Relaxed surfaces of CaBi2O6 (P-31m)

Miller indices refer to the conventional cell with roughly a = 5.6 Å, c = 5.0 Å. A slab's termination, or an adsorbate's site, needn't be the most stable one. Unless it was free, the lattice is the bulk crystal's, which may come from another functional.

A (0001) slab with H added as an adsorbate (8 Bi, 4 Ca, 1 H and 24 O atoms, net moment 1 μB), relaxed in r2SCAN with the first 11 atoms held:
37
Lattice="5.5338 0 0 0 9.5848 0 0 0 25.0199" pbc="T T F"
Ca 0.054 0.001 6.854
O 1.643 2.814 7.503
O 1.644 6.768 7.499
O 2.131 0.001 7.555
O 4.479 1.742 7.596
O 4.834 4.79 7.578
O 4.478 7.841 7.591
Bi 0.005 3.221 8.716
Bi 0.005 6.362 8.711
Bi 2.743 1.623 8.789
Bi 2.742 7.961 8.785
O 3.534 -0.001 9.895
O 0.943 1.692 9.904
O 3.771 3.076 9.894
O 0.826 4.793 9.884
O 3.772 6.509 9.891
O 0.942 7.891 9.898
Ca 2.779 4.796 11.222
Ca 5.507 9.583 11.281
O 4.539 1.672 12.677
O 1.793 3.191 12.659
O 4.673 4.794 12.712
O 1.799 6.394 12.674
O 4.562 7.92 12.702
O 1.935 9.576 12.702
Bi 2.722 1.636 13.763
Bi 5.524 3.179 13.777
Bi 0 6.395 13.795
Bi 2.736 7.945 13.782
O 1.061 1.873 15.006
O 3.791 3.02 14.993
O 3.805 6.556 15.017
O 1.089 7.668 15.04
O 3.51 0.012 15.078
H 4.482 0.025 15.132
O 0.613 4.774 15.055
Ca 2.711 4.79 15.707

A (0001) slab with H added as an adsorbate (8 Bi, 4 Ca, 1 H and 24 O atoms, net moment 1 μB), relaxed in r2SCAN with the first 11 atoms held:
37
Lattice="5.5338 0 0 0 9.5848 0 0 0 25.0199" pbc="T T F"
Ca 0.054 0.001 6.854
O 1.643 2.814 7.503
O 1.644 6.768 7.499
O 2.131 0.001 7.555
O 4.479 1.742 7.596
O 4.834 4.79 7.578
O 4.478 7.841 7.591
Bi 0.005 3.221 8.716
Bi 0.005 6.362 8.711
Bi 2.743 1.623 8.789
Bi 2.742 7.961 8.785
O 0.948 1.703 9.923
O 3.761 3.106 9.87
O 0.79 4.792 9.919
O 3.785 6.532 9.887
O 0.962 7.842 9.916
O 3.54 9.576 9.872
Ca 2.795 4.886 11.208
Ca 5.465 9.453 11.317
O 4.47 1.536 12.553
O 1.896 9.469 12.603
O 4.462 7.836 12.715
O 2.197 3.296 12.805
O 4.398 4.947 12.892
O 1.786 6.324 12.866
Bi 0.09 3.185 13.471
Bi 2.763 1.445 13.717
Bi 5.469 6.456 13.95
Bi 2.701 7.972 13.908
O 1.126 1.938 14.849
Ca 2.757 4.648 14.856
O 0.541 4.752 14.979
O 3.442 9.568 14.967
O 3.973 2.751 15.102
O 3.744 6.624 15.134
O 1.003 7.797 15.066
H 4.417 2.165 15.733

A (0001) slab with H added as an adsorbate (8 Bi, 4 Ca, 1 H and 24 O atoms, net moment 1 μB), relaxed in r2SCAN with the first 11 atoms held:
37
Lattice="5.5338 0 0 0 9.5848 0 0 0 25.0199" pbc="T T F"
Ca 0.054 0.001 6.854
O 1.643 2.814 7.503
O 1.644 6.768 7.499
O 2.131 0.001 7.555
O 4.479 1.742 7.596
O 4.834 4.79 7.578
O 4.478 7.841 7.591
Bi 0.005 3.221 8.716
Bi 0.005 6.362 8.711
Bi 2.743 1.623 8.789
Bi 2.742 7.961 8.785
O 0.933 1.682 9.895
O 3.778 3.069 9.913
O 0.838 4.793 9.875
O 3.779 6.524 9.89
O 0.946 7.881 9.884
O 3.523 9.582 9.895
Ca 5.527 9.498 11.234
Ca 2.742 4.894 11.295
O 4.67 4.989 12.603
O 1.624 6.641 12.635
O 4.327 8.004 12.69
O 1.782 0.165 12.822
O 2.131 3.168 12.765
O 4.673 1.239 12.998
H 5.051 0.62 13.656
Bi 0.078 3.344 13.726
Bi 5.358 6.558 13.798
Bi 2.562 8.069 13.882
Bi 2.736 1.614 14.058
O 3.56 6.52 14.94
O 3.959 2.998 15.045
O 0.55 5.009 14.995
O 0.82 7.908 14.994
O 3.339 9.549 15.122
O 1.273 2.392 15.272
Ca 2.598 4.613 15.69

A (0001) slab with H added as an adsorbate (8 Bi, 4 Ca, 1 H and 24 O atoms, net moment 1 μB), relaxed in r2SCAN with the first 11 atoms held:
37
Lattice="5.5338 0 0 0 9.5848 0 0 0 25.0199" pbc="T T F"
Ca 0.054 0.001 6.854
O 1.643 2.814 7.503
O 1.644 6.768 7.499
O 2.131 0.001 7.555
O 4.479 1.742 7.596
O 4.834 4.79 7.578
O 4.478 7.841 7.591
Bi 0.005 3.221 8.716
Bi 0.005 6.362 8.711
Bi 2.743 1.623 8.789
Bi 2.742 7.961 8.785
O 3.527 0.002 9.892
O 0.947 1.71 9.904
O 3.772 3.071 9.89
O 0.831 4.796 9.885
O 3.766 6.491 9.88
O 0.939 7.895 9.894
Ca 2.775 4.756 11.244
Ca 5.514 0.039 11.281
O 4.678 4.609 12.631
O 4.496 8.01 12.597
O 1.862 0.036 12.727
O 4.533 1.651 12.718
O 1.835 3.112 12.725
O 1.925 6.501 12.699
Bi 5.483 6.355 13.614
Bi 0.016 3.123 13.819
Bi 2.792 8.053 13.793
Bi 2.768 1.577 13.873
O 3.827 2.996 15.039
O 0.608 4.789 15.006
O 3.729 6.591 14.966
O 3.466 9.578 15.007
O 1.118 1.912 15.093
O 1.045 7.774 15.106
H 0.547 8.594 15.264
Ca 2.712 4.779 15.643

A (0001) slab with H added as an adsorbate (8 Bi, 4 Ca, 1 H and 24 O atoms, net moment 1 μB), relaxed in r2SCAN with the first 11 atoms held:
37
Lattice="5.5338 0 0 0 9.5848 0 0 0 25.0199" pbc="T T F"
Ca 0.054 0.001 6.854
O 1.643 2.814 7.503
O 1.644 6.768 7.499
O 2.131 0.001 7.555
O 4.479 1.742 7.596
O 4.834 4.79 7.578
O 4.478 7.841 7.591
Bi 0.005 3.221 8.716
Bi 0.005 6.362 8.711
Bi 2.743 1.623 8.789
Bi 2.742 7.961 8.785
O 3.53 0.004 9.887
O 0.949 1.71 9.897
O 3.775 3.067 9.887
O 0.825 4.796 9.889
O 3.76 6.483 9.875
O 0.952 7.871 9.922
Ca 2.77 4.718 11.242
Ca 5.509 0.085 11.292
O 4.623 4.639 12.626
O 4.562 8.044 12.564
O 4.387 1.666 12.686
O 1.681 3.059 12.665
O 1.858 9.507 12.742
O 2.198 6.29 12.987
Bi 0.052 6.344 13.534
Bi 5.414 3.106 13.819
Bi 2.941 8.091 13.848
Bi 2.625 1.594 13.867
O 0.912 1.778 15.012
O 3.637 3.085 14.968
O 0.53 4.735 14.957
O 4.073 6.782 15.016
O 3.399 0.093 15.058
O 1.344 7.469 15.21
Ca 2.688 5.069 15.331
H 0.909 8.187 15.691

A (0001) slab (8 Bi, 4 Ca and 24 O atoms), relaxed in r2SCAN with the first 11 atoms held:
36
Lattice="5.5338 0 0 0 9.5848 0 0 0 25.0199" pbc="T T F"
Ca 0.054 0.001 6.854
O 1.643 2.814 7.503
O 1.644 6.768 7.499
O 2.131 0.001 7.555
O 4.479 1.742 7.596
O 4.834 4.79 7.578
O 4.478 7.841 7.591
Bi 0.005 3.221 8.716
Bi 0.005 6.362 8.711
Bi 2.743 1.623 8.789
Bi 2.742 7.961 8.785
O 0.938 1.689 9.895
O 3.767 3.085 9.885
O 0.836 4.794 9.879
O 3.768 6.5 9.883
O 0.938 7.896 9.89
O 3.539 9.584 9.888
Ca 2.782 4.794 11.24
Ca 5.51 9.583 11.297
O 1.823 3.105 12.644
O 4.753 4.793 12.648
O 1.816 6.485 12.643
O 1.919 0.002 12.659
O 4.527 1.706 12.653
O 4.521 7.879 12.653
Bi 0.018 3.17 13.748
Bi 0.013 6.417 13.75
Bi 2.755 1.572 13.822
Bi 2.749 8.015 13.823
O 3.816 3.05 14.941
O 3.808 6.535 14.941
O 3.456 0.001 14.959
O 1.119 1.983 15.036
O 0.627 4.795 14.979
O 1.109 7.612 15.035
Ca 2.704 4.788 15.682
